Relaxed structures: P-3m1 PtSe2(0001) on P63/mmc Pm(0001)

1 cell of PtSe2(0001) on 1 of Pm(0001), with [1-210] along [11-20]; the film is strained by −1.9% and −1.9% in the plane and +2.9% along its normal. The learned potential PET-MAD placed the film on the substrate, for up to three pairs of terminations. DFT then relaxed up to 6 Å on each side of the interface, with the rest of the substrate held and the rest of the film rigid, and the same atoms of each slab alone.

The interface (4 Pm, 3 Pt and 6 Se atoms), relaxed in r2SCAN+rVV10:
13
Lattice="3.6605 0 0 -1.8302 3.1701 0 0 0 38.4" pbc="T T F"
Pm 0.015 2.107 6.894
Pm -1.811 3.161 9.752
Pm 1.825 1.003 12.727
Pm -0.148 2.176 15.755
Se 3.495 0.075 17.797
Pt -0.17 2.194 19.298
Se 1.655 1.141 20.615
Se 3.48 0.088 23.332
Pt -0.18 2.2 24.677
Se 1.65 1.144 26.022
Se 3.482 0.09 28.78
Pt -0.177 2.205 30.107
Se 1.653 1.149 31.456

The strained slab of P-3m1 PtSe2(0001) alone (3 Pt and 6 Se atoms), relaxed in r2SCAN+rVV10:
9
Lattice="3.6605 0 0 -1.8302 3.1701 0 0 0 26.88" pbc="T T F"
Se 3.451 0.228 6.66
Pt -0.209 2.342 8.011
Se 1.62 1.286 9.338
Se 3.447 0.231 12.096
Pt -0.213 2.344 13.441
Se 1.617 1.287 14.787
Se 3.45 0.234 17.545
Pt -0.209 2.349 18.871
Se 1.621 1.292 20.22
